Relaxed surfaces of FeCo2Al4 (I4/mmm)

Miller indices refer to the conventional cell with roughly a = 5.7 Å, c = 5.7 Å. A slab's termination, or an adsorbate's site, needn't be the most stable one. Unless it was free, the lattice is the bulk crystal's, which may come from another functional.

A (101) slab (12 Al, 6 Co and 3 Fe atoms, net moment 0.9 μB), relaxed in r2SCAN with the first 7 atoms held:
21
Lattice="4.9149 0 0 1.674 4.6211 0 0 0 24.1985" pbc="T T F"
Fe 3.241 2.273 11.093
Al 5.698 2.273 11.093
Al 4.078 4.584 11.093
Co 6.535 4.584 11.093
Al 4.024 1.099 13.105
Al 2.404 3.409 13.105
Co 4.861 3.409 13.105
Fe 0.061 0.043 6.959
Co 3.171 2.224 7.089
Al 5.669 2.373 7.093
Al 4.162 4.522 7.093
Co 1.627 1.141 9.12
Al 4.086 1.143 9.075
Al 2.466 3.452 9.075
Co 3.202 2.246 15.099
Al 5.65 2.249 15.095
Al 4.039 4.546 15.095
Fe 6.489 4.551 15.151
Co 1.534 1.076 17.038
Al 3.979 1.094 17.151
Al 2.384 3.369 17.151

A (110) slab (12 Al, 6 Co and 3 Fe atoms, net moment 1.3 μB), relaxed in r2SCAN with the first 7 atoms held:
21
Lattice="4.9149 0 0 -1.5669 4.6585 0 0 0 24.1178" pbc="T T F"
Al 0.837 1.165 11.061
Co 3.294 1.165 11.061
Co 0.054 3.494 11.061
Al 2.511 3.494 11.061
Fe 0 0 13.057
Al 2.457 0 13.057
Al -0.783 2.329 13.057
Al 0.769 1.07 7.083
Co 3.191 1.239 7.075
Co 0.157 3.42 7.075
Al 2.579 3.588 7.083
Al 2.457 0 9.054
Al -0.783 2.329 9.054
Fe 1.674 2.329 9.072
Al 0.824 1.146 15.032
Al 2.524 3.512 15.032
Co 3.292 1.167 15.074
Co 0.056 3.492 15.074
Fe 1.674 2.329 16.978
Al 2.457 0 17.098
Al -0.783 2.329 17.098

A (112) slab (20 Al, 10 Co and 5 Fe atoms, net moment 2.6 μB), relaxed in r2SCAN with the first 14 atoms held:
35
Lattice="4.9149 0 0 0 7.9822 0 0 0 24.6215" pbc="T T F"
Fe 1.567 0 10.564
Al 4.024 0 10.564
Al 4.024 3.991 10.564
Al 0.73 1.996 11.728
Co 3.187 1.996 11.728
Al 0.73 5.987 11.728
Co 3.187 5.987 11.728
Al 2.35 0 12.893
Al 2.35 3.991 12.893
Fe 4.808 3.991 12.893
Co 1.513 1.996 14.058
Al 3.971 1.996 14.058
Co 1.513 5.987 14.058
Al 3.971 5.987 14.058
Al 3.821 1.617 7.149
Al 3.821 6.365 7.149
Co 1.384 2.18 7.219
Co 1.384 5.802 7.219
Fe 3.373 3.991 8.007
Al 1.026 0 8.106
Al 0.874 3.991 8.566
Co 4.869 1.943 9.403
Al 2.432 2.001 9.433
Al 2.432 5.981 9.433
Co 4.869 6.039 9.403
Al 0.661 0 15.097
Al 0.723 3.991 15.144
Fe 3.126 0 15.234
Co 4.74 2.027 16.361
Co 4.74 5.955 16.361
Al 2.218 1.828 16.515
Al 2.218 6.154 16.515
Al 3.574 3.991 17.011
Al 4.325 0 17.401
Fe 1.1 3.991 17.489

A (213) slab (28 Al, 14 Co and 7 Fe atoms, net moment 3.2 μB), relaxed in r2SCAN with the first 18 atoms held:
49
Lattice="4.9149 0 0 -1.674 12.1978 0 0 0 24.8097" pbc="T T F"
Fe 1.567 0.89 10.881
Al 4.024 0.89 10.881
Al 0.73 6.988 10.881
Co 3.187 6.988 10.881
Al 0.73 3.071 11.643
Co 3.187 3.071 11.643
Al 2.35 9.17 11.643
Fe -0.107 5.252 12.405
Al 2.35 5.252 12.405
Al -0.944 11.351 12.405
Co 1.513 11.351 12.405
Al 2.35 1.334 13.167
Al -0.944 7.433 13.167
Co 1.513 7.433 13.167
Co 1.513 3.516 13.929
Al 3.971 3.516 13.929
Al 0.676 9.614 13.929
Fe 3.134 9.614 13.929
Al 3.587 1.742 7.234
Co 1.144 2.429 7.302
Fe 3.412 4.235 7.715
Al 2.048 10.924 7.848
Al 0.915 4.632 7.959
Co -0.375 10.349 7.992
Al 0.981 0.412 8.524
Al 2.481 6.581 8.491
Co -0.039 6.692 8.62
Fe 1.619 8.786 9.163
Co -0.078 2.6 9.298
Al 2.365 2.69 9.44
Al -0.865 8.724 9.555
Al 4.047 4.837 10.087
Co 3.145 10.933 10.091
Al 0.695 10.883 10.19
Al 0.706 5.699 14.634
Al 2.319 11.792 14.649
Co -0.113 11.78 14.658
Al 0.706 1.747 15.328
Fe 3.152 1.757 15.446
Co -0.243 7.884 15.415
Al 2.159 7.999 15.586
Co -0.131 3.978 16.221
Al -0.861 10.041 16.239
Al 2.286 3.822 16.331
Al 3.615 6.069 16.545
Co 4.864 0.015 16.798
Al 2.363 0.055 17.001
Fe 1.115 6.005 16.972
Al 4.311 2.139 17.588
